Relaxed point defects in KBa7Sc4Bi4O24 (P-43m)

Each is one defect in a periodic cell, named by the atoms that it adds and removes. Nearby atoms may have rearranged, and its site needn't be the most stable one. Unless it was free, the lattice is the bulk crystal's, which may come from another functional.

One O vacancy (Ba14Bi8K2O47Sc8), relaxed in r2SCAN:
79
Lattice="8.3799 8.3799 0 8.3799 0 8.3799 -16.7598 -16.7598 -16.7598" pbc="T T T"
Sc -14.682 -14.682 -14.881
Sc -10.462 -10.462 -14.688
O -12.616 -14.66 -14.541
O -6.259 -8.336 -14.497
Ba -12.491 -12.491 -12.581
O -10.481 -10.481 -12.573
Ba -8.461 -8.461 -12.587
O -6.268 -8.321 -10.731
O -4.26 -6.286 -10.673
Sc -10.433 -14.68 -10.48
O -8.379 -10.515 -10.505
Sc -6.295 -10.489 -10.484
O -4.19 -10.47 -10.47
O -2.136 -8.376 -10.503
O -2.108 -4.192 -10.472
Bi -2.088 -2.088 -10.467
Bi -6.3 -6.3 -10.339
Ba -8.409 -12.53 -8.413
O -6.248 -10.523 -8.384
O -2.129 -6.248 -8.386
O -2.133 -2.133 -8.383
Ba -4.143 -8.414 -8.328
O -6.248 -6.248 -8.346
Ba -4.159 -4.159 -8.336
K -0.035 -0.035 -8.333
O -4.19 -10.485 -6.295
O -6.241 -8.386 -6.26
O -2.134 -8.379 -6.264
O -4.182 -6.276 -6.297
Bi -2.075 -6.291 -6.288
O -2.091 -4.19 -6.298
Sc -2.076 -2.076 -6.312
O 0.002 -2.135 -6.264
Bi 2.088 -2.098 -6.289
Sc 2.081 2.081 -6.268
O 2.1 -4.236 -6.161
O 0.044 -6.259 -6.117
Ba -4.195 -8.376 -4.207
O -2.147 -6.276 -4.192
Ba -4.192 -4.192 -4.21
Ba -0.078 -4.108 -4.203
O -2.099 -2.099 -4.192
O 2.1 -2.066 -4.192
Ba 0.005 0.005 -4.212
O 2.104 2.104 -4.203
O 0.059 -6.268 -2.351
O 2.094 -4.26 -2.293
O -2.09 -4.19 -2.09
Bi -2.083 -2.083 -2.084
O 0.004 -2.136 -2.123
Sc 2.08 -2.053 -2.1
O 4.188 -2.108 -2.092
O 2.137 0.008 -2.134
O 6.245 0.001 -2.125
Bi 2.089 2.089 -2.128
O 4.183 2.104 -2.095
Sc 6.271 2.085 -2.104
O 2.132 -2.129 -0.006
K -0.027 -0.027 -0.034
Ba 4.23 -0.029 -0.033
O 2.125 2.125 -0.038
O 6.236 2.132 -0.004
Ba 4.216 4.216 -0.027
O 6.247 6.247 0
Ba 8.346 4.237 0.052
O 2.104 -4.182 2.083
O 4.19 -2.091 2.082
O 6.244 0.002 2.116
Bi 6.282 2.088 2.091
O 8.374 2.139 2.12
O 6.275 4.19 2.085
O 8.38 6.246 2.116
Bi 10.469 6.304 2.091
Ba 4.272 -0.078 4.176
O 6.314 2.1 4.188
Ba 8.384 4.185 4.173
O 10.484 6.233 4.188
O 8.388 2.137 6.246
O 10.484 4.183 6.285
